Relaxed structures from a DFT study of a Si dangling bond (backed by three C) near the interface of Al2O3 on 4H-SiC(0001)

They can include metastable forms and reference structures, such as a clean host or a free molecule. Learned potentials proposed many of the starting structures, and made any amorphous part.

A reaction's end (Al50C75H5O81Si75, charge +1), relaxed in HSE06:
286
Lattice="11.0974 0 0 -0.4268 11.0892 0 0.2194 0.2714 24.2736" pbc="T T T"
C 8.164 0.791 0.126
C 10.313 3.076 0.228
C 7.301 3.74 0.219
C 4.269 4.432 0.184
C 6.473 6.649 0.231
C 0.426 8.202 0.21
C 5.574 9.621 0.186
C 0.046 0.084 0.29
C 5.161 1.512 0.322
C 3.418 7.509 0.279
C 8.668 8.907 0.252
C 2.577 10.473 0.277
C 2.203 2.331 0.374
C 1.278 5.229 0.371
C 9.448 5.972 0.432
Si 6.472 0.259 0.808
Si 8.594 2.514 0.796
Si 5.595 3.264 0.849
Si 4.727 6.185 0.771
Si 6.883 8.395 0.794
Si 0.447 1.834 0.885
Si 7.719 5.442 0.908
Si 1.692 7.008 0.869
Si 3.909 9.203 0.906
Si 0.862 9.893 0.887
Si 8.989 10.675 0.856
Si 3.478 1.066 0.989
Si 2.623 4.049 1.006
Si 9.902 7.694 0.989
Si 10.694 4.734 1.059
C 6.457 0.292 2.728
C 8.588 2.517 2.728
C 4.724 6.22 2.709
C 6.895 8.434 2.715
C 3.461 1.054 2.833
C 0.48 1.798 2.781
C 5.591 3.265 2.755
C 7.721 5.465 2.793
C 1.738 6.962 2.776
C 9.87 7.702 2.845
C 3.878 9.2 2.78
C 0.903 9.92 2.779
C 9.012 10.663 2.756
C 2.606 4.02 2.852
C 10.707 4.736 2.889
Si 1.744 0.553 3.418
Si 9.858 1.299 3.392
Si 6.881 2.024 3.364
Si 3.901 2.785 3.436
Si 8.985 4.229 3.432
Si 6.006 4.992 3.388
Si 3.035 5.755 3.415
Si 8.149 7.199 3.404
Si 5.174 7.943 3.354
Si 2.174 8.686 3.409
Si 10.288 9.437 3.415
Si 7.305 10.158 3.373
Si 4.332 10.906 3.411
Si 0.899 3.506 3.462
Si 0.049 6.473 3.459
C 1.749 0.552 5.309
C 9.86 1.3 5.295
C 6.872 2.029 5.275
C 3.892 2.776 5.321
C 0.902 3.506 5.339
C 8.996 4.242 5.321
C 6.009 4.994 5.289
C 3.034 5.739 5.31
C 0.047 6.468 5.336
C 8.148 7.207 5.298
C 5.166 7.945 5.268
C 2.176 8.683 5.303
C 10.289 9.436 5.304
C 7.301 10.161 5.276
C 4.316 10.904 5.3
Si 6.45 0.304 5.903
Si 3.46 1.046 5.923
Si 0.471 1.78 5.935
Si 8.57 2.52 5.923
Si 5.604 3.268 5.917
Si 2.611 4.01 5.938
Si 10.71 4.739 5.942
Si 7.717 5.483 5.918
Si 4.74 6.227 5.918
Si 1.753 6.96 5.941
Si 9.858 7.707 5.918
Si 6.869 8.44 5.902
Si 3.886 9.176 5.91
Si 0.9 9.915 5.926
Si 9.003 10.664 5.91
C 6.44 0.302 7.792
C 3.459 1.047 7.81
C 0.475 1.778 7.823
C 8.565 2.523 7.817
C 5.607 3.273 7.811
C 2.61 4.005 7.828
C 10.71 4.737 7.828
C 7.726 5.491 7.807
C 4.74 6.226 7.813
C 1.75 6.949 7.828
C 9.859 7.709 7.8
C 6.865 8.442 7.796
C 3.877 9.176 7.808
C 0.902 9.906 7.814
C 9.001 10.665 7.8
Si 8.134 0.795 8.43
Si 5.171 1.544 8.419
Si 2.188 2.278 8.447
Si 10.277 3.004 8.434
Si 4.322 4.497 8.439
Si 9.432 5.989 8.434
Si 6.447 6.716 8.432
Si 3.454 7.451 8.445
Si 0.469 8.179 8.443
Si 8.577 8.938 8.412
Si 5.582 9.669 8.422
Si 2.602 10.416 8.445
Si 10.719 11.135 8.429
Si 7.308 3.781 8.456
Si 1.321 5.224 8.462
C 8.109 0.787 10.33
C 5.173 1.554 10.298
C 10.264 2.986 10.316
C 4.327 4.491 10.341
C 9.444 6.006 10.309
C 6.448 6.724 10.334
C 3.44 7.444 10.343
C 0.473 8.164 10.34
C 8.57 8.944 10.303
C 5.568 9.659 10.329
C 10.722 11.117 10.317
C 2.196 2.281 10.361
C 7.32 3.81 10.384
C 1.314 5.202 10.377
C 2.601 10.426 10.356
Si 0.47 1.764 10.897
Si 8.553 2.507 10.904
Si 5.622 3.268 10.925
Si 10.667 4.725 10.938
Si 4.741 6.226 10.937
Si 9.855 7.719 10.944
Si 6.864 8.446 10.858
Si 3.858 9.163 10.943
Si 0.898 9.879 10.949
Si 8.995 10.67 10.895
Si 6.393 0.293 10.953
Si 3.485 1.067 10.956
Si 2.621 4.004 10.953
Si 7.769 5.567 11.016
Si 1.74 6.919 10.967
H 0.487 1.714 12.372
H 4.734 6.217 12.429
O 10.499 4.676 12.519
O 9.041 10.715 12.535
O 6.186 0.22 12.587
O 3.65 1.152 12.634
O 8.451 2.418 12.571
O 5.628 3.173 12.599
O 2.791 4.015 12.635
O 7.89 5.848 12.628
O 1.825 6.874 12.629
O 9.732 7.899 12.603
O 6.904 8.406 12.589
O 3.767 9.239 12.596
O 0.871 9.665 12.593
H 6.816 9.297 12.964
Al 4.22 10.815 13.47
Al 4.032 2.897 13.561
Al 8.194 7.378 13.584
Al 9.565 1.029 13.743
Al 9.422 4.039 13.725
Al 1.995 8.467 13.68
Al 10.184 9.432 13.681
Al 6.925 2.387 13.771
Al 2.566 5.405 13.946
O 10.366 2.579 14.152
O 10.485 11.105 14.388
O 7.953 1.023 14.598
O 5.158 1.938 14.634
O 7.772 3.791 14.569
O 8.664 8.909 14.584
O 2.716 10.127 14.58
O 3.949 4.381 14.736
O 2.878 7.07 14.725
O 0.463 8.754 14.777
O 2.051 1.662 14.886
Al 1.096 11.044 14.881
O 1.275 4.537 14.964
Al 0.737 2.785 15.088
O 9.79 5.209 15.066
O 5.17 10.424 15.106
O 7.659 6.813 15.238
Al 7.963 5.131 15.748
Al 6.668 11.194 15.79
Al 0.16 5.48 16
Al 3.832 9.609 16.056
Al 8.152 8.395 16.232
Al 4.732 1.402 16.254
Al 4.453 4.398 16.428
Al 2.845 7.162 16.487
O 10.975 2.389 16.648
O 0.983 6.89 16.627
Al 0.38 8.617 16.617
O 0.587 10.681 16.618
O 6.252 4.367 16.746
O 4.533 8.003 16.821
O 2.314 8.886 16.829
O 6.395 1.39 16.891
O 7.368 10.021 16.89
O 3.482 11.121 16.994
O 9.707 8.468 17.141
O 4.053 2.786 17.151
O 8.902 5.073 17.326
O 3.261 5.535 17.268
Al 0.247 0.949 17.59
O 0.362 4.7 17.647
Al 6.857 2.943 17.716
O 7.29 7.45 17.702
Al 10.052 3.568 17.768
Al 1.936 10.445 17.843
O 8.542 2.629 18.09
Al 5.628 7.784 18.21
O 1.867 1.093 18.375
Al 1.892 5.169 18.43
Al 8.64 6.486 18.368
O 9.666 11.217 18.548
Al 3.284 2.12 18.6
O 0.586 9.062 18.613
Al 7.127 10.313 18.685
O 5.548 9.485 18.884
Al 9.903 9.083 18.987
O 10.648 2.601 19.234
O 2.379 3.556 19.218
O 2.711 9.984 19.328
Al 9.153 1.452 19.405
O 6.161 3.467 19.364
O 9.819 7.247 19.421
O 7.38 0.814 19.537
O 4.608 1.186 19.481
O 5.359 6.465 19.518
O 8.19 9.301 19.611
O 1.7 6.437 19.687
Al 4.312 10.463 19.683
O 8.129 5.52 19.767
Al 1.784 8.425 19.84
Al 6.474 5.125 19.957
Al 1.012 2.844 20.136
Al 5.907 2.062 20.47
O 3.376 8.131 20.62
Al 9.429 6.298 20.929
O 10.204 9.702 20.955
O 1.518 1.369 21.052
Al 4.424 6.894 21.071
O 9.615 1.158 21.204
O 0.67 4.188 21.199
Al 1.504 5.817 21.436
Al 8.514 9.191 21.414
O 4.506 10.326 21.444
Al 11.152 0.263 21.501
O 1.366 9.101 21.52
O 4.413 2.557 21.61
O 3.42 5.472 21.61
O 11.023 6.85 21.735
O 8.278 7.404 21.714
O 7.201 2.342 21.791
O 6.444 5.149 21.788
O 5.726 7.878 21.861
O 9.242 4.702 22.019
O 7.262 10.362 21.968
Al 2.98 1.442 22.143
Al 3.023 9.33 22.054
Al 8.255 0.944 22.385
Al 7.655 3.961 22.527
Al -0.008 8.531 22.533
Al 5.748 9.596 22.496
Al 3.935 4.068 22.628
Al 6.884 6.788 22.577
Al 10.833 4.224 22.746
O 3.526 8.052 23.142
O 9.356 9.148 23.128
O 2.756 10.962 23.052
O 0.383 0.344 23.151
O 2.606 2.817 23.194
O 1.222 5.266 23.232
H 5.355 1.779 23.502
H 9.718 6.29 23.617
